Relaxed structures from a DFT study of Au at the Σ5 (210)[001] symmetric tilt grain boundary in fcc Cu

They can include metastable forms and reference structures, such as a clean host or a free molecule. Learned potentials proposed many of the starting structures, and made any amorphous part.

A periodic cell (AuCu179), relaxed in r2SCAN with the first 30 atoms held:
180
Lattice="10.727 0 0 3.5757 7.9954 0 0 0 24.6857" pbc="T T T"
Cu 2.682 3.903 0
Cu 6.257 3.903 0
Cu 9.833 3.903 0
Cu 4.47 7.901 0
Cu 8.045 7.901 0
Cu 11.621 7.901 0
Cu 4.47 2.358 1.133
Cu 8.045 2.358 1.133
Cu 11.621 2.358 1.133
Cu 6.257 6.355 1.133
Cu 9.833 6.355 1.133
Cu 13.409 6.355 1.133
Cu 2.682 0.771 1.672
Cu 6.257 0.771 1.672
Cu 9.833 0.771 1.672
Cu 4.47 4.769 1.672
Cu 8.045 4.769 1.672
Cu 11.621 4.769 1.672
Cu 2.682 0.771 23.013
Cu 6.257 0.771 23.013
Cu 9.833 0.771 23.013
Cu 4.47 4.769 23.013
Cu 8.045 4.769 23.013
Cu 11.621 4.769 23.013
Cu 4.47 2.358 23.553
Cu 8.045 2.358 23.553
Cu 11.621 2.358 23.553
Cu 6.257 6.355 23.553
Cu 9.833 6.355 23.553
Cu 13.409 6.355 23.553
Cu 2.683 3.205 2.555
Cu 6.257 3.205 2.556
Cu 9.833 3.205 2.555
Cu 4.469 7.203 2.557
Cu 8.045 7.202 2.556
Cu 11.622 7.201 2.558
Cu 0.893 1.565 3.398
Cu 4.47 1.564 3.396
Cu 8.044 1.564 3.396
Cu 2.683 5.563 3.397
Cu 6.256 5.564 3.397
Cu 9.832 5.562 3.397
Cu 4.47 3.981 4.146
Cu 8.043 3.981 4.145
Cu 11.621 3.981 4.143
Cu 6.256 7.979 4.149
Cu 9.833 7.976 4.146
Cu 13.408 7.977 4.151
Cu 2.684 2.382 4.953
Cu 6.257 2.381 4.954
Cu 9.829 2.381 4.953
Cu 4.469 6.381 4.959
Cu 8.044 6.38 4.955
Cu 11.621 6.376 4.959
Cu 0.892 0.777 5.772
Cu 4.473 0.775 5.766
Cu 8.041 0.772 5.767
Cu 2.684 4.774 5.768
Cu 6.256 4.776 5.767
Cu 9.829 4.772 5.764
Cu 4.474 3.177 6.542
Cu 8.04 3.175 6.54
Cu 11.619 3.179 6.527
Cu 6.259 7.176 6.545
Cu 9.833 7.167 6.544
Cu 13.404 7.171 6.549
Cu 2.692 1.573 7.347
Cu 9.819 1.57 7.349
Cu 6.258 1.568 7.354
Cu 4.472 5.572 7.357
Cu 8.043 5.57 7.351
Cu 11.617 5.561 7.359
Cu 2.69 3.974 8.158
Cu 6.258 3.972 8.161
Cu 9.82 3.973 8.156
Cu 4.467 7.967 8.162
Cu 8.057 7.965 8.161
Cu 11.608 7.958 8.165
Cu 4.487 2.39 8.923
Cu 8.028 2.387 8.924
Cu 11.617 2.406 8.862
Cu 6.263 6.385 8.923
Cu 9.829 6.379 8.929
Cu 13.403 6.374 8.925
Cu 2.721 0.744 9.726
Cu 9.79 0.732 9.732
Cu 6.255 0.748 9.772
Cu 4.488 4.762 9.762
Cu 8.028 4.765 9.757
Cu 11.614 4.754 9.77
Cu 2.747 3.241 10.611
Cu 9.76 3.24 10.612
Cu 4.478 7.145 10.623
Cu 6.26 3.186 10.657
Cu 8.044 7.19 10.651
Cu 11.609 7.177 10.658
Cu 4.472 1.6 11.213
Cu 8.038 1.59 11.213
Cu 2.682 5.609 11.213
Cu 6.267 5.594 11.216
Cu 9.815 5.612 11.215
Au 0.891 1.639 11.28
Cu 6.25 0.038 12.349
Cu 4.475 4.04 12.351
Cu 8.038 4.028 12.353
Cu 11.613 4.119 12.363
Cu 6.3 7.977 12.388
Cu 13.363 7.975 12.387
Cu 4.468 1.584 13.485
Cu 8.042 1.577 13.485
Cu 2.681 5.578 13.489
Cu 6.263 5.577 13.487
Cu 9.82 5.572 13.486
Cu 0.891 1.552 13.651
Cu 2.682 3.172 14.049
Cu 6.257 3.167 14.029
Cu 8.055 7.164 14.047
Cu 11.601 7.155 14.04
Cu 9.824 3.168 14.052
Cu 4.47 7.145 14.063
Cu 6.255 0.736 14.923
Cu 4.472 4.728 14.919
Cu 8.04 4.729 14.924
Cu 11.615 4.727 14.925
Cu 2.712 0.728 14.956
Cu 9.796 0.721 14.954
Cu 4.475 2.374 15.764
Cu 8.035 2.372 15.765
Cu 11.617 2.39 15.83
Cu 6.261 6.367 15.765
Cu 9.829 6.365 15.763
Cu 13.401 6.364 15.766
Cu 2.687 3.958 16.524
Cu 6.255 3.956 16.517
Cu 9.823 3.957 16.527
Cu 8.056 7.95 16.53
Cu 11.605 7.945 16.527
Cu 4.467 7.958 16.515
Cu 2.691 1.561 17.342
Cu 6.256 1.559 17.332
Cu 9.819 1.559 17.342
Cu 4.47 5.56 17.324
Cu 8.042 5.554 17.33
Cu 11.617 5.55 17.329
Cu 4.473 3.168 18.143
Cu 8.039 3.166 18.145
Cu 6.256 7.165 18.139
Cu 9.831 7.158 18.147
Cu 13.407 7.163 18.139
Cu 11.62 3.172 18.165
Cu 0.892 0.767 18.913
Cu 4.472 0.765 18.921
Cu 8.04 0.763 18.92
Cu 2.685 4.766 18.917
Cu 6.255 4.765 18.915
Cu 9.829 4.763 18.92
Cu 2.684 2.375 19.734
Cu 6.256 2.374 19.732
Cu 9.829 2.374 19.734
Cu 4.469 6.373 19.726
Cu 8.042 6.371 19.729
Cu 11.621 6.369 19.728
Cu 4.471 3.976 20.539
Cu 8.043 3.975 20.54
Cu 11.621 3.977 20.546
Cu 6.256 7.973 20.537
Cu 9.833 7.971 20.54
Cu 13.408 7.972 20.536
Cu 0.894 1.56 21.288
Cu 4.47 1.559 21.29
Cu 8.044 1.558 21.29
Cu 2.684 5.558 21.289
Cu 6.256 5.558 21.288
Cu 9.832 5.557 21.289
Cu 2.683 3.202 22.13
Cu 6.257 3.202 22.13
Cu 9.832 3.202 22.13
Cu 4.47 7.2 22.127
Cu 8.044 7.199 22.128
Cu 11.622 7.198 22.128

A periodic cell (AuCu179), relaxed in r2SCAN with the first 30 atoms held:
180
Lattice="10.727 0 0 3.5757 7.9954 0 0 0 24.6857" pbc="T T T"
Cu 2.682 3.903 0
Cu 6.257 3.903 0
Cu 9.833 3.903 0
Cu 4.47 7.901 0
Cu 8.045 7.901 0
Cu 11.621 7.901 0
Cu 4.47 2.358 1.133
Cu 8.045 2.358 1.133
Cu 11.621 2.358 1.133
Cu 6.257 6.355 1.133
Cu 9.833 6.355 1.133
Cu 13.409 6.355 1.133
Cu 2.682 0.771 1.672
Cu 6.257 0.771 1.672
Cu 9.833 0.771 1.672
Cu 4.47 4.769 1.672
Cu 8.045 4.769 1.672
Cu 11.621 4.769 1.672
Cu 2.682 0.771 23.013
Cu 6.257 0.771 23.013
Cu 9.833 0.771 23.013
Cu 4.47 4.769 23.013
Cu 8.045 4.769 23.013
Cu 11.621 4.769 23.013
Cu 4.47 2.358 23.553
Cu 8.045 2.358 23.553
Cu 11.621 2.358 23.553
Cu 6.257 6.355 23.553
Cu 9.833 6.355 23.553
Cu 13.409 6.355 23.553
Cu 2.683 3.203 2.557
Cu 6.257 3.204 2.557
Cu 9.833 3.204 2.556
Cu 4.47 7.199 2.56
Cu 8.044 7.2 2.558
Cu 11.621 7.2 2.557
Cu 0.893 1.561 3.396
Cu 4.469 1.562 3.397
Cu 8.045 1.563 3.396
Cu 2.682 5.559 3.4
Cu 6.255 5.561 3.4
Cu 9.833 5.561 3.398
Cu 8.044 3.979 4.147
Cu 11.621 3.975 4.147
Cu 9.834 7.974 4.147
Cu 13.407 7.974 4.147
Cu 4.468 3.977 4.15
Cu 6.255 7.974 4.151
Cu 2.68 2.375 4.956
Cu 6.257 2.379 4.956
Cu 9.832 2.378 4.955
Cu 4.465 6.372 4.964
Cu 8.046 6.376 4.959
Cu 11.622 6.371 4.958
Cu 0.887 0.77 5.769
Cu 4.473 0.768 5.768
Cu 8.045 0.771 5.764
Cu 2.678 4.76 5.776
Cu 6.254 4.771 5.773
Cu 9.836 4.767 5.766
Cu 4.47 3.168 6.547
Cu 8.045 3.172 6.54
Cu 11.617 3.17 6.548
Cu 6.253 7.166 6.547
Cu 9.843 7.164 6.545
Cu 13.399 7.161 6.547
Cu 2.68 1.576 7.337
Cu 6.267 1.569 7.354
Cu 9.82 1.569 7.354
Cu 4.454 5.549 7.365
Cu 8.054 5.562 7.352
Cu 11.621 5.556 7.364
Cu 4.425 7.941 8.148
Cu 8.084 7.946 8.146
Cu 2.679 3.957 8.19
Cu 6.264 3.968 8.165
Cu 9.824 3.975 8.163
Cu 11.621 7.964 8.165
Cu 4.51 2.412 8.932
Cu 8.045 2.397 8.928
Cu 11.573 2.399 8.93
Cu 6.25 6.328 8.903
Cu 9.849 6.385 8.939
Cu 13.393 6.373 8.943
Au 2.682 0.734 9.844
Cu 6.278 0.764 9.764
Cu 9.805 0.75 9.769
Cu 11.614 4.734 9.77
Cu 4.457 4.756 9.798
Cu 8.057 4.789 9.77
Cu 6.302 3.246 10.643
Cu 9.786 3.215 10.641
Cu 2.677 3.207 10.73
Cu 4.383 7.161 10.742
Cu 8.132 7.176 10.741
Cu 11.614 7.197 10.656
Cu 8.035 1.615 11.222
Cu 2.629 5.585 11.227
Cu 6.264 5.643 11.212
Cu 9.87 5.588 11.227
Cu 0.771 1.654 11.261
Cu 4.593 1.675 11.26
Cu 2.68 0.04 12.429
Cu 9.789 0.049 12.376
Cu 6.293 0.054 12.379
Cu 11.596 4.042 12.367
Cu 4.484 4.08 12.354
Cu 8.047 4.073 12.354
Cu 0.893 1.59 13.515
Cu 4.465 1.592 13.513
Cu 8.044 1.606 13.493
Cu 2.675 5.596 13.491
Cu 6.258 5.603 13.485
Cu 9.832 5.601 13.494
Cu 2.681 3.186 14.023
Cu 6.254 3.19 14.027
Cu 9.829 3.187 14.036
Cu 4.457 7.179 14.041
Cu 8.052 7.183 14.046
Cu 11.618 7.184 14.056
Cu 2.679 0.752 14.939
Cu 6.26 0.757 14.93
Cu 9.825 0.755 14.931
Cu 4.468 4.75 14.917
Cu 8.042 4.749 14.919
Cu 11.618 4.748 14.922
Cu 4.467 2.395 15.769
Cu 8.041 2.394 15.764
Cu 11.619 2.395 15.771
Cu 6.255 6.388 15.761
Cu 9.83 6.389 15.766
Cu 13.406 6.387 15.764
Cu 2.68 3.973 16.512
Cu 6.255 3.973 16.512
Cu 9.83 3.973 16.515
Cu 4.465 7.97 16.518
Cu 8.046 7.971 16.519
Cu 11.619 7.97 16.523
Cu 2.68 1.576 17.331
Cu 6.256 1.576 17.329
Cu 9.831 1.576 17.328
Cu 4.469 5.571 17.323
Cu 8.043 5.571 17.324
Cu 11.62 5.57 17.325
Cu 4.468 3.181 18.141
Cu 8.043 3.18 18.139
Cu 11.62 3.181 18.141
Cu 6.256 7.177 18.137
Cu 9.832 7.177 18.141
Cu 13.407 7.176 18.14
Cu 0.893 0.778 18.913
Cu 4.468 0.778 18.914
Cu 8.044 0.778 18.915
Cu 2.681 4.775 18.911
Cu 6.256 4.775 18.911
Cu 9.831 4.775 18.912
Cu 2.681 2.384 19.728
Cu 6.256 2.384 19.727
Cu 9.832 2.384 19.727
Cu 4.469 6.381 19.725
Cu 8.044 6.38 19.725
Cu 11.62 6.38 19.726
Cu 4.469 3.983 20.537
Cu 8.045 3.982 20.536
Cu 11.62 3.983 20.536
Cu 6.257 7.979 20.535
Cu 9.833 7.98 20.537
Cu 13.409 7.98 20.536
Cu 0.894 1.565 21.287
Cu 4.469 1.565 21.287
Cu 8.045 1.565 21.288
Cu 2.682 5.563 21.286
Cu 6.257 5.562 21.286
Cu 9.833 5.562 21.286
Cu 2.682 3.205 22.128
Cu 6.257 3.205 22.128
Cu 9.833 3.205 22.128
Cu 4.47 7.202 22.127
Cu 8.045 7.202 22.127
Cu 11.621 7.202 22.127

A periodic cell (AuCu179), relaxed in r2SCAN with the first 30 atoms held:
180
Lattice="10.727 0 0 3.5757 7.9954 0 0 0 24.6857" pbc="T T T"
Cu 2.682 3.903 0
Cu 6.257 3.903 0
Cu 9.833 3.903 0
Cu 4.47 7.901 0
Cu 8.045 7.901 0
Cu 11.621 7.901 0
Cu 4.47 2.358 1.133
Cu 8.045 2.358 1.133
Cu 11.621 2.358 1.133
Cu 6.257 6.355 1.133
Cu 9.833 6.355 1.133
Cu 13.409 6.355 1.133
Cu 2.682 0.771 1.672
Cu 6.257 0.771 1.672
Cu 9.833 0.771 1.672
Cu 4.47 4.769 1.672
Cu 8.045 4.769 1.672
Cu 11.621 4.769 1.672
Cu 2.682 0.771 23.013
Cu 6.257 0.771 23.013
Cu 9.833 0.771 23.013
Cu 4.47 4.769 23.013
Cu 8.045 4.769 23.013
Cu 11.621 4.769 23.013
Cu 4.47 2.358 23.553
Cu 8.045 2.358 23.553
Cu 11.621 2.358 23.553
Cu 6.257 6.355 23.553
Cu 9.833 6.355 23.553
Cu 13.409 6.355 23.553
Cu 2.685 3.203 2.556
Cu 6.258 3.203 2.556
Cu 9.831 3.202 2.555
Cu 4.47 7.202 2.56
Cu 8.044 7.201 2.558
Cu 11.622 7.198 2.56
Cu 0.892 1.563 3.401
Cu 4.474 1.561 3.397
Cu 8.041 1.558 3.396
Cu 2.685 5.561 3.398
Cu 6.257 5.562 3.398
Cu 9.829 5.558 3.395
Cu 4.474 3.977 4.149
Cu 8.04 3.975 4.147
Cu 11.62 3.979 4.135
Cu 6.259 7.977 4.152
Cu 9.833 7.968 4.15
Cu 13.405 7.972 4.156
Cu 2.69 2.376 4.952
Cu 6.259 2.374 4.958
Cu 9.821 2.375 4.953
Cu 4.472 6.378 4.962
Cu 8.044 6.374 4.957
Cu 11.617 6.367 4.962
Cu 0.892 0.768 5.776
Cu 4.482 0.766 5.77
Cu 8.031 0.76 5.773
Cu 2.689 4.771 5.766
Cu 6.259 4.768 5.771
Cu 9.821 4.772 5.765
Cu 4.484 3.17 6.549
Cu 11.617 3.19 6.49
Cu 6.263 7.165 6.548
Cu 8.032 3.169 6.55
Cu 9.829 7.161 6.558
Cu 13.403 7.156 6.553
Cu 9.786 1.544 7.338
Cu 2.723 1.552 7.334
Cu 6.257 1.563 7.374
Cu 4.484 5.562 7.364
Cu 8.032 5.571 7.366
Cu 11.615 5.565 7.369
Cu 2.727 4.011 8.16
Cu 6.259 3.963 8.185
Cu 9.781 4.011 8.161
Cu 4.473 7.913 8.168
Cu 8.047 7.966 8.183
Cu 11.611 7.956 8.191
Cu 4.468 2.39 8.949
Cu 6.267 6.375 8.943
Cu 9.819 6.392 8.948
Cu 13.408 6.385 8.942
Cu 8.045 2.382 8.95
Au 11.617 2.398 8.956
Cu 2.714 0.715 9.82
Cu 9.798 0.71 9.83
Cu 6.251 0.755 9.781
Cu 8.04 4.745 9.791
Cu 4.474 4.756 9.791
Cu 11.614 4.822 9.811
Cu 2.709 3.203 10.749
Cu 6.253 3.198 10.667
Cu 4.478 7.177 10.679
Cu 8.051 7.185 10.678
Cu 11.598 7.187 10.697
Cu 9.802 3.189 10.757
Cu 4.489 1.6 11.231
Cu 8.011 1.598 11.232
Cu 2.689 5.621 11.229
Cu 6.263 5.605 11.227
Cu 9.81 5.601 11.234
Cu 0.898 1.561 11.306
Cu 2.692 0.04 12.376
Cu 6.247 0.044 12.369
Cu 9.823 0.045 12.376
Cu 8.023 4.049 12.368
Cu 4.483 4.058 12.365
Cu 11.619 4.064 12.373
Cu 0.892 1.594 13.544
Cu 4.467 1.596 13.496
Cu 8.041 1.594 13.496
Cu 2.679 5.592 13.495
Cu 6.257 5.595 13.495
Cu 9.828 5.591 13.497
Cu 2.683 3.185 14.031
Cu 6.253 3.183 14.041
Cu 9.827 3.183 14.031
Cu 4.467 7.179 14.039
Cu 8.045 7.179 14.043
Cu 11.615 7.178 14.038
Cu 2.688 0.749 14.934
Cu 6.255 0.75 14.926
Cu 9.821 0.749 14.934
Cu 4.468 4.749 14.924
Cu 8.041 4.747 14.926
Cu 11.618 4.745 14.926
Cu 4.468 2.391 15.765
Cu 8.041 2.39 15.765
Cu 11.618 2.395 15.783
Cu 6.255 6.387 15.765
Cu 9.831 6.385 15.765
Cu 13.405 6.386 15.764
Cu 2.682 3.971 16.516
Cu 6.255 3.971 16.518
Cu 9.829 3.97 16.517
Cu 4.467 7.969 16.515
Cu 8.046 7.967 16.52
Cu 11.615 7.966 16.519
Cu 2.682 1.573 17.33
Cu 6.256 1.572 17.328
Cu 9.828 1.572 17.33
Cu 4.468 5.571 17.326
Cu 8.043 5.569 17.327
Cu 11.619 5.568 17.326
Cu 4.469 3.178 18.141
Cu 8.043 3.177 18.141
Cu 11.62 3.179 18.147
Cu 6.255 7.176 18.139
Cu 9.832 7.174 18.141
Cu 13.407 7.175 18.138
Cu 0.892 0.776 18.913
Cu 4.469 0.775 18.915
Cu 8.043 0.775 18.914
Cu 2.681 4.773 18.913
Cu 6.256 4.774 18.914
Cu 9.831 4.773 18.913
Cu 2.682 2.382 19.728
Cu 6.256 2.381 19.727
Cu 9.831 2.382 19.728
Cu 4.468 6.38 19.726
Cu 8.044 6.379 19.727
Cu 11.621 6.379 19.726
Cu 4.47 3.981 20.537
Cu 8.044 3.981 20.537
Cu 11.62 3.982 20.539
Cu 6.257 7.979 20.536
Cu 9.833 7.978 20.536
Cu 13.408 7.978 20.536
Cu 0.894 1.564 21.287
Cu 4.47 1.564 21.288
Cu 8.045 1.563 21.288
Cu 2.682 5.561 21.287
Cu 6.257 5.562 21.287
Cu 9.833 5.562 21.287
Cu 2.682 3.204 22.128
Cu 6.257 3.204 22.128
Cu 9.833 3.204 22.128
Cu 4.469 7.202 22.127
Cu 8.045 7.201 22.127
Cu 11.621 7.201 22.128

A slab (AuCu180), relaxed in r2SCAN with the first 30 atoms held:
181
Lattice="10.727 0 0 3.5757 7.9954 0 0 0 36.25" pbc="T T F"
Cu 2.678 0.809 16.051
Cu 6.254 0.809 16.051
Cu 9.829 0.809 16.051
Cu 4.466 4.806 16.051
Cu 8.042 4.806 16.051
Cu 11.617 4.806 16.051
Cu 4.466 2.399 16.594
Cu 8.042 2.399 16.594
Cu 11.617 2.399 16.594
Cu 6.254 6.396 16.594
Cu 9.829 6.396 16.594
Cu 13.405 6.396 16.594
Cu 2.678 3.949 17.728
Cu 6.254 3.949 17.728
Cu 9.829 3.949 17.728
Cu 4.466 7.947 17.728
Cu 8.042 7.947 17.728
Cu 11.617 7.947 17.728
Cu 4.466 2.401 18.861
Cu 8.042 2.401 18.861
Cu 11.617 2.401 18.861
Cu 6.254 6.399 18.861
Cu 9.829 6.399 18.861
Cu 13.405 6.399 18.861
Cu 2.678 0.811 19.405
Cu 6.254 0.811 19.405
Cu 9.829 0.811 19.405
Cu 4.466 4.809 19.405
Cu 8.042 4.809 19.405
Cu 11.617 4.809 19.405
Cu 0.887 1.622 6.49
Cu 4.463 1.622 6.491
Cu 8.039 1.622 6.49
Cu 2.675 5.62 6.49
Cu 6.251 5.619 6.49
Cu 9.827 5.619 6.489
Cu 2.675 3.203 7.164
Cu 6.252 3.203 7.164
Cu 9.827 3.203 7.163
Cu 4.463 7.201 7.164
Cu 8.039 7.201 7.163
Cu 11.615 7.201 7.163
Cu 2.675 0.788 7.912
Cu 6.252 0.788 7.912
Cu 9.827 0.788 7.912
Cu 4.463 4.786 7.913
Cu 8.039 4.786 7.911
Cu 11.614 4.786 7.912
Cu 4.464 2.422 8.767
Cu 8.04 2.422 8.767
Cu 11.614 2.422 8.767
Cu 6.251 6.419 8.767
Cu 9.827 6.419 8.766
Cu 13.403 6.419 8.767
Cu 0.888 0.017 9.561
Cu 4.464 0.017 9.559
Cu 8.04 0.017 9.56
Cu 2.676 4.015 9.56
Cu 6.252 4.015 9.56
Cu 9.827 4.015 9.56
Cu 9.828 1.606 10.35
Cu 8.041 5.604 10.35
Cu 2.677 1.607 10.35
Cu 6.253 1.607 10.35
Cu 4.465 5.604 10.351
Cu 11.616 5.604 10.35
Cu 4.465 3.206 11.157
Cu 8.041 3.206 11.158
Cu 11.616 3.206 11.158
Cu 6.253 7.204 11.158
Cu 9.829 7.204 11.157
Cu 13.405 7.204 11.158
Cu 0.889 0.812 11.953
Cu 4.465 0.812 11.951
Cu 8.041 0.812 11.952
Cu 2.677 4.809 11.952
Cu 6.253 4.809 11.953
Cu 9.829 4.809 11.953
Cu 2.677 2.417 12.756
Cu 6.253 2.417 12.757
Cu 9.828 2.417 12.756
Cu 4.465 6.415 12.757
Cu 8.041 6.415 12.756
Cu 11.616 6.415 12.756
Cu 2.677 0.018 13.564
Cu 6.253 0.018 13.564
Cu 9.828 0.017 13.564
Cu 4.465 4.015 13.564
Cu 8.041 4.015 13.564
Cu 11.616 4.015 13.564
Cu 0.889 1.602 14.327
Cu 4.465 1.602 14.326
Cu 8.041 1.602 14.327
Cu 2.677 5.599 14.327
Cu 6.253 5.6 14.327
Cu 9.829 5.599 14.327
Cu 2.678 3.241 15.162
Cu 6.254 3.241 15.162
Cu 9.83 3.241 15.161
Cu 4.466 7.239 15.162
Cu 8.042 7.239 15.162
Cu 11.617 7.239 15.162
Cu 2.678 3.241 20.294
Cu 6.255 3.241 20.294
Cu 9.829 3.242 20.291
Cu 4.466 7.239 20.294
Cu 8.042 7.239 20.294
Cu 11.617 7.238 20.294
Cu 0.889 1.602 21.133
Cu 4.466 1.602 21.134
Cu 8.041 1.602 21.134
Cu 2.677 5.6 21.132
Cu 6.253 5.599 21.132
Cu 9.83 5.599 21.133
Cu 2.677 0.019 21.885
Cu 6.252 0.019 21.886
Cu 9.828 0.018 21.887
Cu 4.464 4.016 21.884
Cu 8.041 4.016 21.888
Cu 11.615 4.015 21.887
Cu 2.676 2.417 22.702
Cu 6.252 2.418 22.703
Cu 9.827 2.417 22.698
Cu 4.463 6.416 22.701
Cu 8.04 6.415 22.699
Cu 11.615 6.416 22.701
Cu 0.888 0.811 23.508
Cu 4.464 0.81 23.51
Cu 8.038 0.809 23.51
Cu 2.675 4.809 23.504
Cu 6.25 4.809 23.505
Cu 9.828 4.808 23.509
Cu 4.463 3.211 24.288
Cu 8.039 3.21 24.295
Cu 11.615 3.209 24.295
Cu 6.253 7.209 24.288
Cu 9.826 7.207 24.291
Cu 13.402 7.21 24.294
Cu 2.675 1.607 25.104
Cu 6.252 1.607 25.105
Cu 9.826 1.608 25.099
Cu 4.462 5.608 25.1
Cu 8.039 5.606 25.099
Cu 11.616 5.607 25.101
Cu 0.89 0.006 25.902
Cu 4.464 0.003 25.907
Cu 8.034 0.002 25.907
Cu 2.676 4.005 25.898
Cu 6.248 4.003 25.897
Cu 9.827 4.004 25.903
Cu 4.461 2.416 26.688
Cu 8.034 2.411 26.703
Cu 11.617 2.412 26.703
Cu 6.247 6.417 26.687
Cu 9.826 6.41 26.697
Cu 13.402 6.419 26.695
Cu 2.673 0.822 27.497
Cu 6.249 0.819 27.497
Cu 9.825 0.808 27.483
Cu 4.461 4.824 27.483
Cu 8.026 4.821 27.49
Cu 11.624 4.826 27.493
Cu 2.68 3.204 28.33
Cu 6.238 3.195 28.334
Cu 9.826 3.228 28.278
Cu 4.46 7.19 28.348
Cu 8.035 7.179 28.335
Cu 11.615 7.188 28.355
Cu 0.938 1.597 29.113
Cu 4.456 1.611 29.086
Cu 7.989 1.595 29.112
Cu 2.677 5.621 29.09
Cu 6.246 5.602 29.083
Cu 9.823 5.614 29.096
Cu 2.698 0.001 29.779
Cu 6.22 0.012 29.78
Cu 9.829 0.022 29.818
Cu 4.457 4.031 29.767
Cu 8.005 4.038 29.806
Cu 11.646 4.044 29.808
Au 9.827 2.456 30.746

A slab (AuCu179), relaxed in r2SCAN with the first 30 atoms held:
180
Lattice="10.727 0 0 3.5757 7.9954 0 0 0 36.25" pbc="T T F"
Cu 2.678 0.809 16.051
Cu 6.254 0.809 16.051
Cu 9.829 0.809 16.051
Cu 4.466 4.806 16.051
Cu 8.042 4.806 16.051
Cu 11.617 4.806 16.051
Cu 4.466 2.399 16.594
Cu 8.042 2.399 16.594
Cu 11.617 2.399 16.594
Cu 6.254 6.396 16.594
Cu 9.829 6.396 16.594
Cu 13.405 6.396 16.594
Cu 2.678 3.949 17.728
Cu 6.254 3.949 17.728
Cu 9.829 3.949 17.728
Cu 4.466 7.947 17.728
Cu 8.042 7.947 17.728
Cu 11.617 7.947 17.728
Cu 4.466 2.401 18.861
Cu 8.042 2.401 18.861
Cu 11.617 2.401 18.861
Cu 6.254 6.399 18.861
Cu 9.829 6.399 18.861
Cu 13.405 6.399 18.861
Cu 2.678 0.811 19.405
Cu 6.254 0.811 19.405
Cu 9.829 0.811 19.405
Cu 4.466 4.809 19.405
Cu 8.042 4.809 19.405
Cu 11.617 4.809 19.405
Au 2.679 0.054 5.507
Cu 6.256 5.619 6.44
Cu 0.858 1.635 6.453
Cu 4.497 1.642 6.452
Cu 8.036 1.63 6.491
Cu 2.647 5.607 6.478
Cu 9.851 5.595 6.478
Cu 4.417 7.19 7.141
Cu 8.091 7.192 7.14
Cu 2.674 3.213 7.159
Cu 6.255 3.219 7.163
Cu 9.824 3.201 7.169
Cu 11.61 7.206 7.166
Cu 6.258 0.803 7.927
Cu 9.817 0.795 7.923
Cu 4.467 4.788 7.901
Cu 8.038 4.791 7.908
Cu 11.613 4.78 7.921
Cu 2.678 0.828 7.979
Cu 4.474 2.428 8.764
Cu 8.039 2.427 8.773
Cu 11.604 2.422 8.767
Cu 6.252 6.406 8.774
Cu 9.826 6.419 8.759
Cu 13.403 6.417 8.759
Cu 0.885 0.011 9.552
Cu 4.468 0.012 9.552
Cu 8.039 0.016 9.565
Cu 2.677 4.01 9.557
Cu 6.254 4.019 9.558
Cu 9.825 4.017 9.566
Cu 4.461 5.601 10.348
Cu 11.617 5.603 10.347
Cu 2.678 1.609 10.353
Cu 6.254 1.61 10.358
Cu 9.826 1.607 10.358
Cu 8.044 5.606 10.353
Cu 4.467 3.208 11.159
Cu 8.04 3.208 11.161
Cu 11.616 3.207 11.162
Cu 6.253 7.204 11.162
Cu 9.829 7.204 11.156
Cu 13.405 7.204 11.156
Cu 4.465 0.81 11.95
Cu 6.253 4.811 11.95
Cu 0.89 0.81 11.95
Cu 8.041 0.811 11.956
Cu 2.676 4.808 11.952
Cu 9.83 4.81 11.955
Cu 2.678 2.417 12.756
Cu 6.252 2.418 12.761
Cu 9.828 2.418 12.759
Cu 4.465 6.414 12.754
Cu 8.041 6.415 12.756
Cu 11.617 6.414 12.754
Cu 2.677 0.017 13.569
Cu 6.252 0.017 13.564
Cu 9.83 0.018 13.565
Cu 4.465 4.016 13.565
Cu 8.04 4.016 13.566
Cu 11.617 4.015 13.568
Cu 0.89 1.602 14.325
Cu 4.465 1.602 14.326
Cu 8.04 1.601 14.328
Cu 2.678 5.6 14.325
Cu 6.253 5.6 14.325
Cu 9.829 5.6 14.327
Cu 2.679 3.241 15.162
Cu 6.254 3.242 15.164
Cu 9.829 3.241 15.163
Cu 4.466 7.238 15.162
Cu 8.042 7.238 15.162
Cu 11.617 7.238 15.161
Cu 2.677 3.241 20.294
Cu 6.254 3.24 20.296
Cu 9.83 3.241 20.295
Cu 4.466 7.24 20.293
Cu 8.042 7.239 20.293
Cu 11.617 7.24 20.293
Cu 0.89 1.603 21.134
Cu 4.464 1.603 21.133
Cu 8.042 1.603 21.134
Cu 2.677 5.601 21.131
Cu 6.253 5.6 21.131
Cu 9.83 5.601 21.133
Cu 2.677 0.02 21.887
Cu 6.251 0.02 21.885
Cu 9.829 0.02 21.886
Cu 4.464 4.017 21.883
Cu 8.041 4.017 21.885
Cu 11.617 4.018 21.886
Cu 2.676 2.42 22.704
Cu 6.25 2.417 22.704
Cu 9.83 2.419 22.705
Cu 4.466 6.419 22.7
Cu 8.038 6.417 22.701
Cu 11.616 6.42 22.702
Cu 0.892 0.813 23.509
Cu 4.461 0.812 23.508
Cu 8.039 0.813 23.509
Cu 2.678 4.813 23.504
Cu 6.251 4.808 23.503
Cu 9.827 4.811 23.506
Cu 4.462 3.213 24.291
Cu 8.039 3.211 24.29
Cu 11.618 3.215 24.295
Cu 6.252 7.21 24.295
Cu 9.824 7.212 24.292
Cu 13.407 7.213 24.293
Cu 2.677 1.608 25.11
Cu 6.245 1.61 25.105
Cu 9.833 1.61 25.106
Cu 4.469 5.611 25.099
Cu 8.035 5.607 25.102
Cu 11.615 5.612 25.096
Cu 0.897 0.011 25.909
Cu 4.453 0.01 25.91
Cu 8.039 0.011 25.904
Cu 2.678 4.012 25.899
Cu 6.247 4.005 25.902
Cu 9.827 4.006 25.902
Cu 4.449 2.418 26.695
Cu 8.038 2.42 26.689
Cu 11.626 2.419 26.693
Cu 6.25 6.429 26.706
Cu 9.821 6.418 26.687
Cu 13.406 6.421 26.687
Cu 6.244 0.819 27.486
Cu 9.832 0.824 27.486
Cu 4.458 4.828 27.483
Cu 8.039 4.824 27.485
Cu 11.615 4.826 27.479
Cu 2.672 0.798 27.557
Cu 2.672 3.187 28.335
Cu 6.251 3.18 28.337
Cu 9.825 3.2 28.336
Cu 4.493 7.203 28.349
Cu 8.005 7.2 28.349
Cu 11.614 7.181 28.326
Cu 6.246 5.578 29.041
Cu 0.874 1.618 29.06
Cu 4.467 1.608 29.058
Cu 8.042 1.611 29.078
Cu 2.688 5.613 29.077
Cu 9.814 5.616 29.079
Cu 6.264 0.024 29.748
Cu 9.813 0.022 29.748
Cu 4.458 4.017 29.757
Cu 8.037 4.025 29.761
Cu 11.617 4.037 29.755
